Relaxed surfaces of W2Si (P4/mmm)

Miller indices refer to the conventional cell with roughly a = 3.2 Å, c = 17.3 Å. A slab's termination, or an adsorbate's site, needn't be the most stable one. Unless it was free, the lattice is the bulk crystal's, which may come from another functional.

A (001) slab (4 Si and 8 W atoms), relaxed in r2SCAN with the first 6 atoms held:
12
Lattice="3.1834 0 0 0 3.1834 0 0 0 30.7312" pbc="T T F"
Si 1.592 1.592 6.22
W 0 0 7.467
Si 1.592 1.592 8.751
Si 0 0 10.086
W 1.592 1.592 11.337
W 0 0 12.963
W 1.592 1.592 14.521
W 0 0 16.097
W 1.592 1.592 17.661
W 0 0 19.239
W 1.592 1.592 20.82
Si 0 0 21.994

A (001) slab with H2O added as an adsorbate (2 H, 1 O, 16 Si and 32 W atoms), relaxed in r2SCAN with the first 24 atoms held:
51
Lattice="6.3667 0 0 0 6.3667 0 0 0 30.7312" pbc="T T F"
Si 0 0 6.229
Si 3.183 0 6.229
Si 0 3.183 6.229
Si 3.183 3.183 6.229
W 1.592 1.592 7.402
W 4.775 1.592 7.402
W 1.592 4.775 7.402
W 4.775 4.775 7.402
W 0 0 8.986
W 3.183 0 8.986
W 0 3.183 8.986
W 3.183 3.183 8.986
W 1.592 1.592 10.557
W 4.775 1.592 10.557
W 1.592 4.775 10.557
W 4.775 4.775 10.557
W 0 0 12.133
W 3.183 0 12.133
W 0 3.183 12.133
W 3.183 3.183 12.133
W 1.592 1.592 13.708
W 4.775 1.592 13.708
W 1.592 4.775 13.708
W 4.775 4.775 13.708
W 3.184 -0.001 15.269
W 6.366 0 15.268
W 3.183 3.184 15.268
W 6.366 3.184 15.268
W 1.591 1.593 16.879
W 4.775 1.593 16.883
W 1.59 4.775 16.883
W 4.776 4.774 16.894
Si 0 0.003 18.156
Si 3.184 0 18.155
Si 0.002 3.181 18.157
Si 3.181 3.184 18.156
Si 1.595 1.589 19.433
Si 4.771 1.595 19.522
Si 1.588 4.778 19.522
Si 4.785 4.765 19.465
W 3.184 6.365 20.744
W 0.004 0.015 20.768
W 0.013 3.171 20.773
W 3.169 3.179 20.768
Si 1.6 1.584 21.925
Si 4.789 4.762 21.933
Si 4.769 1.62 22.19
Si 1.561 4.781 22.188
O 1.856 1.334 23.822
H 1.724 0.359 23.917
H 2.831 1.476 23.911

A (001) slab with H2O added as an adsorbate (2 H, 1 O, 16 Si and 32 W atoms), relaxed in r2SCAN with the first 24 atoms held:
51
Lattice="6.3667 0 0 0 6.3667 0 0 0 30.7312" pbc="T T F"
Si 1.592 1.592 6.22
Si 4.775 1.592 6.22
Si 1.592 4.775 6.22
Si 4.775 4.775 6.22
W 0 0 7.467
W 3.183 0 7.467
W 0 3.183 7.467
W 3.183 3.183 7.467
Si 1.592 1.592 8.751
Si 4.775 1.592 8.751
Si 1.592 4.775 8.751
Si 4.775 4.775 8.751
Si 0 0 10.086
Si 3.183 0 10.086
Si 0 3.183 10.086
Si 3.183 3.183 10.086
W 1.592 1.592 11.337
W 4.775 1.592 11.337
W 1.592 4.775 11.337
W 4.775 4.775 11.337
W 0 0 12.963
W 3.183 0 12.963
W 0 3.183 12.963
W 3.183 3.183 12.963
W 1.591 1.591 14.521
W 4.775 1.591 14.521
W 1.592 4.775 14.52
W 4.776 4.776 14.521
W 0 0 16.088
W 3.183 0 16.102
W 0 3.183 16.102
W 3.183 3.184 16.093
W 1.594 1.595 17.662
W 4.772 1.595 17.661
W 1.592 4.774 17.66
W 4.772 4.773 17.662
W 6.365 0.002 19.199
W 3.184 3.183 19.237
W 3.179 0 19.265
W 0 3.187 19.265
W 1.582 1.583 20.819
W 4.781 1.585 20.81
W 1.591 4.776 20.809
W 4.784 4.785 20.82
Si 6.359 0.008 21.942
Si 3.189 3.177 22.005
Si 3.182 0.005 22.077
Si 6.362 3.184 22.078
O 0.214 6.148 23.942
H 0.083 5.183 24.032
H 1.177 6.286 24.037

A (001) slab with NH3 added as an adsorbate (3 H, 1 N, 16 Si and 32 W atoms), relaxed in r2SCAN with the first 24 atoms held:
52
Lattice="6.3667 0 0 0 6.3667 0 0 0 30.7312" pbc="T T F"
Si 0 0 6.229
Si 3.183 0 6.229
Si 0 3.183 6.229
Si 3.183 3.183 6.229
W 1.592 1.592 7.402
W 4.775 1.592 7.402
W 1.592 4.775 7.402
W 4.775 4.775 7.402
W 0 0 8.986
W 3.183 0 8.986
W 0 3.183 8.986
W 3.183 3.183 8.986
W 1.592 1.592 10.557
W 4.775 1.592 10.557
W 1.592 4.775 10.557
W 4.775 4.775 10.557
W 0 0 12.133
W 3.183 0 12.133
W 0 3.183 12.133
W 3.183 3.183 12.133
W 1.592 1.592 13.708
W 4.775 1.592 13.708
W 1.592 4.775 13.708
W 4.775 4.775 13.708
W 0.001 0 15.268
W 3.183 0 15.268
W 0.001 3.182 15.268
W 3.183 3.182 15.268
W 1.592 1.591 16.894
W 4.775 1.591 16.882
W 1.592 4.775 16.883
W 4.775 4.775 16.878
Si 3.186 3.185 18.156
Si 6.365 3.185 18.156
Si 0 6.365 18.156
Si 3.185 6.365 18.157
Si 4.775 4.777 19.434
Si 1.592 1.595 19.466
Si 4.776 1.589 19.522
Si 1.592 4.774 19.522
W 3.195 3.191 20.764
W 6.356 3.192 20.764
W 3.19 6.359 20.764
W 6.362 6.358 20.764
Si 1.592 1.599 21.936
Si 4.775 4.779 21.938
Si 4.777 1.593 22.192
Si 1.592 4.758 22.19
N 4.768 4.852 23.879
H 4.81 5.842 24.133
H 3.904 4.442 24.228
H 5.58 4.362 24.247

A (001) slab with NH3 added as an adsorbate (3 H, 1 N, 16 Si and 32 W atoms), relaxed in r2SCAN with the first 24 atoms held:
52
Lattice="6.3667 0 0 0 6.3667 0 0 0 30.7312" pbc="T T F"
Si 1.592 1.592 6.22
Si 4.775 1.592 6.22
Si 1.592 4.775 6.22
Si 4.775 4.775 6.22
W 0 0 7.467
W 3.183 0 7.467
W 0 3.183 7.467
W 3.183 3.183 7.467
Si 1.592 1.592 8.751
Si 4.775 1.592 8.751
Si 1.592 4.775 8.751
Si 4.775 4.775 8.751
Si 0 0 10.086
Si 3.183 0 10.086
Si 0 3.183 10.086
Si 3.183 3.183 10.086
W 1.592 1.592 11.337
W 4.775 1.592 11.337
W 1.592 4.775 11.337
W 4.775 4.775 11.337
W 0 0 12.963
W 3.183 0 12.963
W 0 3.183 12.963
W 3.183 3.183 12.963
W 1.592 1.592 14.521
W 4.774 1.592 14.521
W 1.592 4.775 14.521
W 4.774 4.775 14.521
W 0 0 16.093
W 3.183 0 16.102
W 0 3.184 16.102
W 3.183 3.184 16.088
W 1.589 1.59 17.662
W 4.777 1.59 17.662
W 1.59 4.778 17.662
W 4.777 4.778 17.662
W 6.366 0 19.236
W 3.184 3.184 19.2
W 3.184 0 19.268
W 0 3.184 19.269
W 1.598 1.598 20.81
W 4.769 1.599 20.809
W 1.598 4.77 20.811
W 4.769 4.769 20.81
Si -0.001 0.001 22.008
Si 3.18 3.184 21.958
Si 3.185 0.002 22.089
Si 0 3.183 22.092
N 3.149 3.191 23.924
H 2.174 3.152 24.217
H 3.654 2.38 24.272
H 3.579 4.051 24.256
